Relaxed crystal structures

KIrSn4 (I4/mcm), relaxed in r2SCAN:
{"group": "I4/mcm", "cell": {"a": 6.679, "c": 15.728}, "sites": [["K", "4c", 0, 0, 0], ["Ir", "4a", 0, 0, 0.25], ["Sn", "16l", 0.1591, 0.6591, 0.1712]]}

LiPdSn4 (I4/mcm), relaxed in r2SCAN:
{"group": "I4/mcm", "cell": {"a": 6.691, "c": 11.788}, "sites": [["Li", "4c", 0, 0, 0], ["Pd", "4a", 0, 0, 0.25], ["Sn", "16l", 0.1594, 0.6594, 0.1347]]}

LiCoSn4 (I4/mcm), relaxed in r2SCAN:
{"group": "I4/mcm", "cell": {"a": 6.474, "c": 11.486}, "sites": [["Li", "4c", 0, 0, 0], ["Co", "4a", 0, 0, 0.25], ["Sn", "16l", 0.1639, 0.6639, 0.1373]]}

NaRuSn4 (I4/mcm), relaxed in r2SCAN:
{"group": "I4/mcm", "cell": {"a": 6.773, "c": 11.976}, "sites": [["Na", "4c", 0, 0, 0], ["Ru", "4a", 0, 0, 0.25], ["Sn", "16l", 0.157, 0.657, 0.1486]]}

KPdSn4 (I4/mcm), relaxed in r2SCAN:
{"group": "I4/mcm", "cell": {"a": 6.738, "c": 15.865}, "sites": [["K", "4c", 0, 0, 0], ["Pd", "4a", 0, 0, 0.25], ["Sn", "16l", 0.1603, 0.6603, 0.1699]]}

CsPdSn4 (I4/mcm), relaxed in r2SCAN:
{"group": "I4/mcm", "cell": {"a": 6.78, "c": 17.353}, "sites": [["Cs", "4c", 0, 0, 0], ["Pd", "4a", 0, 0, 0.25], ["Sn", "16l", 0.1601, 0.6601, 0.1779]]}

BaRuSn4 (I4/mcm), relaxed in r2SCAN:
{"group": "I4/mcm", "cell": {"a": 6.78, "c": 14.957}, "sites": [["Ba", "4c", 0, 0, 0], ["Ru", "4a", 0, 0, 0.25], ["Sn", "16l", 0.1591, 0.6591, 0.171]]}
